Relaxed surfaces of BaSnAu2Se4 (C2221)

Miller indices refer to the conventional cell with roughly a = 7.0 Å, b = 11.4 Å, c = 11.3 Å. A slab's termination, or an adsorbate's site, needn't be the most stable one. Unless it was free, the lattice is the bulk crystal's, which may come from another functional.

A (011) slab (12 Au, 6 Ba, 24 Se and 6 Sn atoms), relaxed in r2SCAN:
48
Lattice="6.9747 0 0 0 16.3617 0 0 0 27.1979" pbc="T T F"
Se 4.769 9.814 7.906
Se 1.608 15.014 7.928
Au 3.561 0.115 8.046
Se 5.499 1.6 8.039
Se 2.062 6.409 8.045
Au 0.011 6.681 9.344
Sn 3.391 8.179 9.322
Au 6.776 9.717 9.291
Sn 0.079 0.087 9.404
Ba 3.5 12.54 9.48
Ba 3.536 3.869 9.923
Se 1.815 9.758 10.671
Se 5.02 6.792 10.797
Se 5.579 14.94 10.924
Au 3.591 0.019 11.005
Se 1.559 1.38 11.108
Se 5.005 10.855 12.002
Se 1.447 5.552 12.115
Au 0.049 12.23 12.111
Se 2.001 13.718 12.172
Se 5.444 2.43 12.285
Ba 0.014 8.382 13.348
Au 3.427 5.564 13.548
Sn 6.941 4.062 13.599
Sn 3.544 12.243 13.599
Au 3.427 2.561 13.65
Ba 0.014 16.105 13.85
Se 5.444 5.695 14.913
Se 2.001 10.768 15.026
Se 1.447 2.573 15.083
Au 0.049 12.257 15.087
Se 5.005 13.632 15.196
Se 1.559 6.745 16.09
Au 3.591 8.106 16.193
Se 5.579 9.547 16.274
Se 5.02 1.332 16.401
Se 1.815 14.728 16.527
Ba 3.536 4.256 17.275
Ba 3.5 11.947 17.718
Sn 0.079 8.038 17.794
Au 0.011 1.444 17.854
Au 6.776 14.77 17.907
Sn 3.391 16.307 17.876
Se 2.062 1.715 19.153
Se 5.499 6.525 19.159
Au 3.561 8.01 19.152
Se 1.608 9.472 19.269
Se 4.769 14.672 19.292

A (001) slab (8 Au, 4 Ba, 16 Se and 4 Sn atoms), relaxed in r2SCAN:
32
Lattice="6.9747 0 0 0 11.6089 0 0 0 27.3299" pbc="T T F"
Se 1.401 0.324 8.503
Ba 0.171 3.4 8.645
Se 4.871 5.742 8.615
Au 3.436 1.092 9.619
Au 6.899 6.707 9.616
Se 1.891 7.814 10.556
Se 5.544 9.518 10.595
Sn 0.056 11.589 10.668
Se 5.373 1.976 10.841
Sn 3.511 5.866 10.786
Se 2.077 3.73 11.126
Au 3.589 10.509 11.671
Au 0.048 4.796 12.003
Se 1.605 11.453 12.728
Se 4.97 5.745 12.907
Ba 0.005 8.42 13.42
Ba 3.483 2.616 13.909
Se 5.492 11.549 14.423
Se 1.882 5.649 14.602
Au 3.44 10.6 15.327
Au 6.873 4.704 15.659
Se 1.41 9.534 16.203
Sn 6.951 0.061 16.544
Se 5.089 7.78 16.489
Se 4.918 3.714 16.735
Sn 3.432 5.784 16.662
Se 1.596 2.009 16.774
Au 3.563 0.903 17.714
Au 0.051 6.896 17.711
Ba 3.316 9.205 18.685
Se 5.592 11.547 18.715
Se 2.087 6.128 18.827
